Relaxed structures: Sc4BiSe3

A uniaxial stress strained Sc4BiSe3 along [010]. Positive strain is tensile. Indices refer to the conventional cell of the ordered crystal (Pmmm). The atoms and the rest of the lattice relaxed, so that the only stress is the imposed one.

Sc4BiSe3 (Pmmm), relaxed in HSE06 (our DFT code):
{"group": "Pmmm", "cell": {"a": 3.946, "b": 5.596, "c": 7.915}, "sites": [["Bi", "1a", 0, 0, 0], ["Sc", "1e", 0, 0.5, 0], ["Sc", "1g", 0, 0.5, 0.5], ["Sc", "2s", 0.5, 0, 0.2757], ["Se", "1c", 0, 0, 0.5], ["Se", "2t", 0.5, 0.5, 0.253]]}

Sc4BiSe3 (Pmmm), -1.2% uniaxial strain along [010], relaxed in r2SCAN (our DFT code):
{"group": "Pmmm", "cell": {"a": 3.958, "b": 5.565, "c": 7.96}, "sites": [["Bi", "1a", 0, 0, 0], ["Sc", "1e", 0, 0.5, 0], ["Sc", "1g", 0, 0.5, 0.5], ["Sc", "2s", 0.5, 0, 0.2732], ["Se", "1c", 0, 0, 0.5], ["Se", "2t", 0.5, 0.5, 0.2532]]}

Sc4BiSe3 (Pmmm), -1.2% uniaxial strain along [010], relaxed in PBEsol (GPAW):
{"group": "Pmmm", "cell": {"a": 3.9, "b": 5.495, "c": 7.877}, "sites": [["Bi", "1a", 0, 0, 0], ["Sc", "1e", 0, 0.5, 0], ["Sc", "1g", 0, 0.5, 0.5], ["Sc", "2s", 0.5, 0, 0.2744], ["Se", "1c", 0, 0, 0.5], ["Se", "2t", 0.5, 0.5, 0.2522]]}

Sc4BiSe3 (Pmmm), -1.2% uniaxial strain along [010], relaxed in HSE06 (our DFT code):
{"group": "Pmmm", "cell": {"a": 3.952, "b": 5.528, "c": 7.926}, "sites": [["Bi", "1a", 0, 0, 0], ["Sc", "1e", 0, 0.5, 0], ["Sc", "1g", 0, 0.5, 0.5], ["Sc", "2s", 0.5, 0, 0.276], ["Se", "1c", 0, 0, 0.5], ["Se", "2t", 0.5, 0.5, 0.2528]]}

Sc4BiSe3 (Pmmm), +1.2% uniaxial strain along [010], relaxed in r2SCAN (our DFT code):
{"group": "Pmmm", "cell": {"a": 3.942, "b": 5.7, "c": 7.942}, "sites": [["Bi", "1a", 0, 0, 0], ["Sc", "1e", 0, 0.5, 0], ["Sc", "1g", 0, 0.5, 0.5], ["Sc", "2s", 0.5, 0, 0.2727], ["Se", "1c", 0, 0, 0.5], ["Se", "2t", 0.5, 0.5, 0.2531]]}

Sc4BiSe3 (Pmmm), +1.2% uniaxial strain along [010], relaxed in PBEsol (GPAW):
{"group": "Pmmm", "cell": {"a": 3.886, "b": 5.629, "c": 7.862}, "sites": [["Bi", "1a", 0, 0, 0], ["Sc", "1e", 0, 0.5, 0], ["Sc", "1g", 0, 0.5, 0.5], ["Sc", "2s", 0.5, 0, 0.274], ["Se", "1c", 0, 0, 0.5], ["Se", "2t", 0.5, 0.5, 0.2522]]}

Sc4BiSe3 (Pmmm), +1.2% uniaxial strain along [010], relaxed in HSE06 (our DFT code):
{"group": "Pmmm", "cell": {"a": 3.94, "b": 5.662, "c": 7.906}, "sites": [["Bi", "1a", 0, 0, 0], ["Sc", "1e", 0, 0.5, 0], ["Sc", "1g", 0, 0.5, 0.5], ["Sc", "2s", 0.5, 0, 0.2754], ["Se", "1c", 0, 0, 0.5], ["Se", "2t", 0.5, 0.5, 0.2531]]}

Sc4BiSe3 (Pmmm), +2.4% uniaxial strain along [010], relaxed in r2SCAN (our DFT code):
{"group": "Pmmm", "cell": {"a": 3.935, "b": 5.768, "c": 7.933}, "sites": [["Bi", "1a", 0, 0, 0], ["Sc", "1e", 0, 0.5, 0], ["Sc", "1g", 0, 0.5, 0.5], ["Sc", "2s", 0.5, 0, 0.2725], ["Se", "1c", 0, 0, 0.5], ["Se", "2t", 0.5, 0.5, 0.2531]]}

Sc4BiSe3 (Pmmm), +2.4% uniaxial strain along [010], relaxed in PBEsol (GPAW):
{"group": "Pmmm", "cell": {"a": 3.879, "b": 5.695, "c": 7.856}, "sites": [["Bi", "1a", 0, 0, 0], ["Sc", "1e", 0, 0.5, 0], ["Sc", "1g", 0, 0.5, 0.5], ["Sc", "2s", 0.5, 0, 0.2739], ["Se", "1c", 0, 0, 0.5], ["Se", "2t", 0.5, 0.5, 0.2522]]}

Sc4BiSe3 (Pmmm), +2.4% uniaxial strain along [010], relaxed in HSE06 (our DFT code):
{"group": "Pmmm", "cell": {"a": 3.933, "b": 5.729, "c": 7.899}, "sites": [["Bi", "1a", 0, 0, 0], ["Sc", "1e", 0, 0.5, 0], ["Sc", "1g", 0, 0.5, 0.5], ["Sc", "2s", 0.5, 0, 0.2752], ["Se", "1c", 0, 0, 0.5], ["Se", "2t", 0.5, 0.5, 0.2532]]}

Sc4BiSe3 (Pmmm), +2.4% uniaxial strain along [010], other dimensions held, relaxed in r2SCAN (our DFT code):
{"group": "Pmmm", "cell": {"a": 3.95, "b": 5.768, "c": 7.951}, "sites": [["Bi", "1a", 0, 0, 0], ["Sc", "1e", 0, 0.5, 0], ["Sc", "1g", 0, 0.5, 0.5], ["Sc", "2s", 0.5, 0, 0.2726], ["Se", "1c", 0, 0, 0.5], ["Se", "2t", 0.5, 0.5, 0.2532]]}

Sc4BiSe3 (Pmmm), +2.4% uniaxial strain along [010], other dimensions held, relaxed in PBEsol (GPAW):
{"group": "Pmmm", "cell": {"a": 3.893, "b": 5.695, "c": 7.869}, "sites": [["Bi", "1a", 0, 0, 0], ["Sc", "1e", 0, 0.5, 0], ["Sc", "1g", 0, 0.5, 0.5], ["Sc", "2s", 0.5, 0, 0.2739], ["Se", "1c", 0, 0, 0.5], ["Se", "2t", 0.5, 0.5, 0.2523]]}

Sc4BiSe3 (Pmmm), +2.4% uniaxial strain along [010], other dimensions held, relaxed in HSE06 (our DFT code):
{"group": "Pmmm", "cell": {"a": 3.946, "b": 5.729, "c": 7.917}, "sites": [["Bi", "1a", 0, 0, 0], ["Sc", "1e", 0, 0.5, 0], ["Sc", "1g", 0, 0.5, 0.5], ["Sc", "2s", 0.5, 0, 0.2753], ["Se", "1c", 0, 0, 0.5], ["Se", "2t", 0.5, 0.5, 0.2533]]}
